Relaxed crystal structures

Ti2MoSi2N6 (P63/mmc), relaxed in r2SCAN:
{"group": "P6_3/mmc", "cell": {"a": 2.936, "c": 30.046}, "sites": [["Mo", "2c", "1/3", "2/3", 0.25], ["N", "4f", "2/3", "1/3", 0.2944], ["Ti", "4e", 0, 0, 0.3379], ["N", "4f", "1/3", "2/3", 0.3746], ["Si", "4f", "1/3", "2/3", 0.4326], ["N", "4f", "2/3", "1/3", 0.4486]]}

Ti2MoSi2N6 (P-3m1), relaxed in r2SCAN:
{"group": "P-3m1", "cell": {"a": 2.947, "c": 15.221}, "sites": [["Mo", "1a", 0, 0, 0], ["N", "2d", "1/3", "2/3", 0.0895], ["Ti", "2d", "2/3", "1/3", 0.1677], ["N", "2c", 0, 0, 0.2413], ["Si", "2c", 0, 0, 0.3557], ["N", "2d", "1/3", "2/3", 0.3874]]}

VWSi4N8 (Pmma), relaxed in r2SCAN:
{"group": "Pmma", "cell": {"a": 20.028, "b": 2.884, "c": 4.997}, "sites": [["V", "2e", 0.25, 0, -0.0089], ["W", "2f", 0.25, 0.5, 0.5071], ["N", "4i", 0.3103, 0, 0.3304], ["N", "4j", 0.3101, 0.5, 0.8373], ["Si", "4i", 0.3972, 0, 0.3325], ["Si", "4j", 0.3967, 0.5, 0.8341], ["N", "4i", 0.4215, 0, 0.6665], ["N", "4j", 0.4222, 0.5, 0.1666]]}

NbWSi4N8 (Pmma), relaxed in r2SCAN:
{"group": "Pmma", "cell": {"a": 20.06, "b": 2.924, "c": 5.074}, "sites": [["Nb", "2e", 0.25, 0, -0.0033], ["W", "2f", 0.25, 0.5, 0.5034], ["N", "4i", 0.3118, 0, 0.3398], ["N", "4j", 0.3126, 0.5, 0.8281], ["Si", "4i", 0.3986, 0, 0.3344], ["Si", "4j", 0.399, 0.5, 0.8326], ["N", "4i", 0.4236, 0, 0.6665], ["N", "4j", 0.4221, 0.5, 0.1668]]}

YSiI (P-3m1), relaxed in r2SCAN:
{"group": "P-3m1", "cell": {"a": 4.12, "c": 11.649}, "sites": [["Y", "2c", 0, 0, 0.1609], ["Si", "2d", "1/3", "2/3", -0.008], ["I", "2d", "1/3", "2/3", 0.3371]]}

Y2GaSiI2 (P3m1), relaxed in r2SCAN:
{"group": "P3m1", "cell": {"a": 4.119, "c": 11.8}, "sites": [["Y", "1a", 0, 0, 0.163], ["Y", "1a", 0, 0, -0.1723], ["Si", "1b", "1/3", "2/3", -0.0212], ["Ga", "1c", "2/3", "1/3", 0.0136], ["I", "1b", "1/3", "2/3", 0.3354], ["I", "1c", "2/3", "1/3", -0.3443]]}

CaLaSiI3 (P-3m1), relaxed in r2SCAN:
{"group": "P-3m1", "cell": {"a": 4.341, "c": 26.943}, "sites": [["La", "2c", 0, 0, 0.0754], ["Si", "2d", "1/3", "2/3", -0.0031], ["I", "2d", "1/3", "2/3", 0.155], ["I", "2d", "2/3", "1/3", 0.2935], ["Ca", "2c", 0, 0, 0.3619], ["I", "2d", "1/3", "2/3", 0.4303]]}

CaLaSiI3 (P3m1), relaxed in r2SCAN:
{"group": "P3m1", "cell": {"a": 4.333, "c": 27.043}, "sites": [["La", "1a", 0, 0, 0.0754], ["La", "1a", 0, 0, 0.9249], ["Si", "1b", "1/3", "2/3", 0.0002], ["Si", "1c", "2/3", "1/3", 0.0002], ["I", "1b", "1/3", "2/3", 0.1551], ["I", "1c", "2/3", "1/3", 0.2932], ["Ca", "1a", 0, 0, 0.3615], ["I", "1b", "1/3", "2/3", 0.4297], ["I", "1c", "2/3", "1/3", 0.5693], ["Ca", "1b", "1/3", "2/3", 0.6376], ["I", "1a", 0, 0, 0.7059], ["I", "1b", "1/3", "2/3", 0.8452]]}
